Relaxed structures from a DFT study of NO adsorbed on fluorinated monoclinic HfO2(001), with 7.6 bridging F per nm²

They can include metastable forms and reference structures, such as a clean host or a free molecule. Learned potentials proposed many of the starting structures, and made any amorphous part.

A slab (F16Hf32NO57, net moment 1 μB), relaxed in r2SCAN+rVV10 with the first 28 atoms held:
106
Lattice="10.179 0 0 0 10.3684 0 0 0 27" pbc="T T F"
F 4.031 1.17 5
F 9.121 1.17 5
F 4.032 6.354 5
F 9.121 6.354 5
O 4.256 3.743 5.235
O 9.346 3.743 5.235
O 4.256 8.927 5.235
O 9.346 8.927 5.235
F 1.398 0.967 5.609
F 6.487 0.967 5.609
F 1.398 6.151 5.609
F 6.488 6.151 5.609
Hf 3.034 4.912 6.149
Hf 8.123 4.912 6.149
Hf 3.034 10.096 6.149
Hf 8.123 10.096 6.149
Hf 0.001 2.387 6.374
Hf 5.09 2.387 6.374
Hf 0.001 7.572 6.374
Hf 5.09 7.572 6.374
O 1.676 3.53 6.748
O 6.765 3.53 6.748
O 1.676 8.714 6.748
O 6.765 8.714 6.748
O 3.606 1.24 7.465
O 8.695 1.24 7.466
O 3.606 6.424 7.466
O 8.695 6.424 7.465
O 4.037 3.889 7.77
O 9.127 3.889 7.77
O 4.036 9.073 7.772
O 9.128 9.073 7.77
O 0.854 1.597 8.264
O 5.941 1.597 8.264
O 0.852 6.782 8.263
O 5.943 6.781 8.263
Hf 2.461 2.774 8.666
Hf 7.549 2.773 8.664
Hf 2.458 7.96 8.668
Hf 7.55 7.958 8.665
Hf 4.707 0.227 9.114
Hf 9.801 0.225 9.116
Hf 4.707 5.411 9.113
Hf 9.796 5.411 9.112
O 6.36 9.403 9.449
O 1.268 4.217 9.45
O 6.357 4.215 9.451
O 1.272 9.401 9.459
O 3.139 1.324 10.059
O 8.231 1.325 10.055
O 3.138 6.51 10.055
O 8.229 6.509 10.054
O 3.615 3.845 10.345
O 8.703 3.847 10.343
O 8.709 9.029 10.345
O 3.618 9.033 10.353
O 0.396 0.95 10.959
O 5.484 0.949 10.956
O 0.397 6.139 10.951
O 5.483 6.135 10.952
Hf 2.053 4.947 11.284
Hf 7.138 4.944 11.286
Hf 2.059 10.133 11.303
Hf 7.14 10.125 11.286
Hf 4.29 2.396 11.74
Hf 9.377 2.399 11.731
Hf 4.294 7.588 11.739
Hf 9.39 7.587 11.736
O 0.815 3.568 12.122
O 5.909 3.563 12.128
O 0.832 8.746 12.132
O 5.924 8.733 12.117
O 7.792 1.283 12.639
O 2.711 6.473 12.64
O 7.808 6.466 12.637
O 2.708 1.293 12.652
O 3.153 3.941 12.922
O 8.247 3.934 12.926
O 3.172 9.125 12.948
O 8.255 9.119 12.926
O 5.051 1.67 13.667
O 10.136 1.671 13.656
O 5.072 6.83 13.656
O 10.156 6.845 13.665
Hf 1.649 2.784 14.005
Hf 6.753 2.776 14.015
Hf 6.761 7.949 14.011
Hf 1.672 7.961 14.023
Hf 3.71 0.279 14.317
Hf 8.8 0.266 14.26
Hf 3.716 5.449 14.257
Hf 8.806 5.45 14.259
F 5.378 9.368 14.739
F 0.29 4.232 14.771
F 5.377 4.227 14.768
F 0.281 9.412 14.762
O 2.394 1.411 15.185
O 7.564 1.42 15.183
O 2.488 6.602 15.184
O 7.58 6.606 15.184
F 2.757 3.967 15.392
F 7.829 3.984 15.393
F 2.724 9.164 15.418
F 7.824 9.172 15.394
N 4.53 0.97 16.539
O 5.079 1.914 16.869

A slab (F16Hf32NO57, net moment 1 μB), relaxed in r2SCAN+rVV10 with the first 28 atoms held:
106
Lattice="10.179 0 0 0 10.3684 0 0 0 27" pbc="T T F"
F 4.031 1.17 5
F 9.121 1.17 5
F 4.032 6.354 5
F 9.121 6.354 5
O 4.256 3.743 5.235
O 9.346 3.743 5.235
O 4.256 8.927 5.235
O 9.346 8.927 5.235
F 1.398 0.967 5.609
F 6.487 0.967 5.609
F 1.398 6.151 5.609
F 6.488 6.151 5.609
Hf 3.034 4.912 6.149
Hf 8.123 4.912 6.149
Hf 3.034 10.096 6.149
Hf 8.123 10.096 6.149
Hf 0.001 2.387 6.374
Hf 5.09 2.387 6.374
Hf 0.001 7.572 6.374
Hf 5.09 7.572 6.374
O 1.676 3.53 6.748
O 6.765 3.53 6.748
O 1.676 8.714 6.748
O 6.765 8.714 6.748
O 3.606 1.24 7.465
O 8.695 1.24 7.466
O 3.606 6.424 7.466
O 8.695 6.424 7.465
O 4.036 3.889 7.772
O 9.127 3.889 7.771
O 4.037 9.073 7.77
O 9.125 9.073 7.772
O 0.852 1.597 8.263
O 5.943 1.596 8.264
O 0.854 6.781 8.263
O 5.942 6.781 8.262
Hf 2.458 2.775 8.667
Hf 7.55 2.774 8.665
Hf 2.46 7.958 8.666
Hf 7.548 7.958 8.665
Hf 4.707 0.227 9.114
Hf 9.795 0.228 9.114
Hf 4.707 5.411 9.113
Hf 9.8 5.41 9.115
O 6.36 4.218 9.449
O 1.271 4.217 9.458
O 1.268 9.4 9.451
O 6.356 9.397 9.457
O 3.14 1.327 10.055
O 8.228 1.326 10.057
O 3.14 6.509 10.057
O 8.23 6.511 10.056
O 8.709 3.847 10.346
O 3.617 9.03 10.345
O 3.617 3.85 10.352
O 8.703 9.034 10.35
O 0.399 0.957 10.95
O 5.482 0.95 10.956
O 0.396 6.139 10.954
O 5.488 6.137 10.952
Hf 7.142 4.944 11.286
Hf 2.055 4.95 11.298
Hf 2.052 10.13 11.285
Hf 7.137 10.125 11.294
Hf 4.296 2.405 11.737
Hf 9.387 2.4 11.736
Hf 4.297 7.582 11.738
Hf 9.377 7.584 11.737
O 0.825 3.568 12.135
O 5.923 3.555 12.118
O 5.915 8.744 12.14
O 0.814 8.756 12.125
O 2.707 1.293 12.639
O 7.806 1.278 12.64
O 2.715 6.478 12.646
O 7.796 6.462 12.645
O 3.165 3.946 12.944
O 8.257 3.927 12.925
O 3.156 9.126 12.923
O 8.245 9.112 12.942
O 10.154 6.844 13.646
O 5.063 1.664 13.657
O 10.157 1.659 13.665
O 5.06 6.845 13.66
Hf 1.671 2.778 14.023
Hf 6.758 2.771 14.013
Hf 1.657 7.968 14.009
Hf 6.744 7.962 14.043
Hf 8.823 5.441 14.249
Hf 3.71 0.275 14.254
Hf 8.805 0.266 14.266
Hf 3.706 5.463 14.301
F 5.375 4.199 14.742
F 5.384 9.457 14.742
F 0.287 4.221 14.775
F 0.286 9.408 14.776
O 2.482 1.426 15.187
O 7.582 1.433 15.185
O 2.42 6.603 15.179
O 7.625 6.616 15.191
F 2.737 3.987 15.417
F 7.817 4.001 15.391
F 2.761 9.163 15.393
F 7.818 9.182 15.412
O 4.891 6.238 16.499
N 5.573 7.162 16.502

A slab (F16Hf32NO57, net moment 1 μB), relaxed in r2SCAN+rVV10 with the first 28 atoms held:
106
Lattice="10.179 0 0 0 10.3684 0 0 0 27" pbc="T T F"
F 4.031 1.17 5
F 9.121 1.17 5
F 4.032 6.354 5
F 9.121 6.354 5
O 4.256 3.743 5.235
O 9.346 3.743 5.235
O 4.256 8.927 5.235
O 9.346 8.927 5.235
F 1.398 0.967 5.609
F 6.487 0.967 5.609
F 1.398 6.151 5.609
F 6.488 6.151 5.609
Hf 3.034 4.912 6.149
Hf 8.123 4.912 6.149
Hf 3.034 10.096 6.149
Hf 8.123 10.096 6.149
Hf 0.001 2.387 6.374
Hf 5.09 2.387 6.374
Hf 0.001 7.572 6.374
Hf 5.09 7.572 6.374
O 1.676 3.53 6.748
O 6.765 3.53 6.748
O 1.676 8.714 6.748
O 6.765 8.714 6.748
O 3.606 1.24 7.465
O 8.695 1.24 7.466
O 3.606 6.424 7.466
O 8.695 6.424 7.465
O 4.036 3.889 7.773
O 9.128 3.889 7.771
O 4.037 9.073 7.769
O 9.126 9.073 7.77
O 0.853 1.598 8.263
O 5.943 1.596 8.261
O 0.853 6.781 8.264
O 5.942 6.781 8.262
Hf 2.458 2.776 8.668
Hf 7.55 2.773 8.665
Hf 2.46 7.959 8.666
Hf 7.549 7.957 8.664
Hf 4.707 0.227 9.112
Hf 9.796 0.227 9.113
Hf 4.707 5.41 9.113
Hf 9.801 5.409 9.116
O 6.36 4.217 9.449
O 1.272 4.217 9.46
O 1.267 9.4 9.452
O 6.357 9.399 9.451
O 3.139 1.327 10.056
O 8.229 1.325 10.054
O 3.139 6.509 10.058
O 8.231 6.509 10.056
O 8.709 3.845 10.347
O 3.615 9.031 10.343
O 8.703 9.031 10.344
O 3.618 3.849 10.355
O 5.484 0.954 10.95
O 0.398 0.956 10.951
O 0.396 6.134 10.96
O 5.487 6.136 10.951
Hf 7.14 4.941 11.286
Hf 2.059 4.95 11.304
Hf 2.053 10.131 11.286
Hf 7.138 10.129 11.286
Hf 4.295 2.403 11.739
Hf 9.392 2.403 11.737
Hf 4.291 7.58 11.736
Hf 9.377 7.583 11.732
O 5.924 3.55 12.118
O 0.833 3.562 12.135
O 0.814 8.753 12.124
O 5.907 8.752 12.129
O 2.711 1.289 12.642
O 7.811 1.282 12.637
O 2.705 6.481 12.649
O 7.793 6.467 12.64
O 8.255 3.935 12.928
O 3.154 9.124 12.922
O 8.245 9.116 12.925
O 3.172 3.943 12.951
O 5.057 6.846 13.645
O 5.076 1.64 13.654
O 10.159 1.662 13.667
O 10.134 6.855 13.662
Hf 1.673 2.78 14.027
Hf 6.765 2.76 14.009
Hf 1.652 7.965 14.006
Hf 6.748 7.958 14.015
Hf 3.716 0.263 14.258
Hf 8.809 0.263 14.258
Hf 3.72 5.464 14.312
Hf 8.796 5.45 14.263
F 5.38 4.175 14.739
F 0.283 4.231 14.765
F 0.286 9.414 14.773
F 5.369 9.398 14.774
O 2.494 1.425 15.185
O 7.582 1.418 15.185
O 2.405 6.596 15.186
O 7.55 6.598 15.185
F 2.732 3.985 15.424
F 7.826 3.984 15.397
F 2.744 9.158 15.39
F 7.828 9.166 15.391
N 4.616 6.183 16.486
O 4.531 5.753 17.538
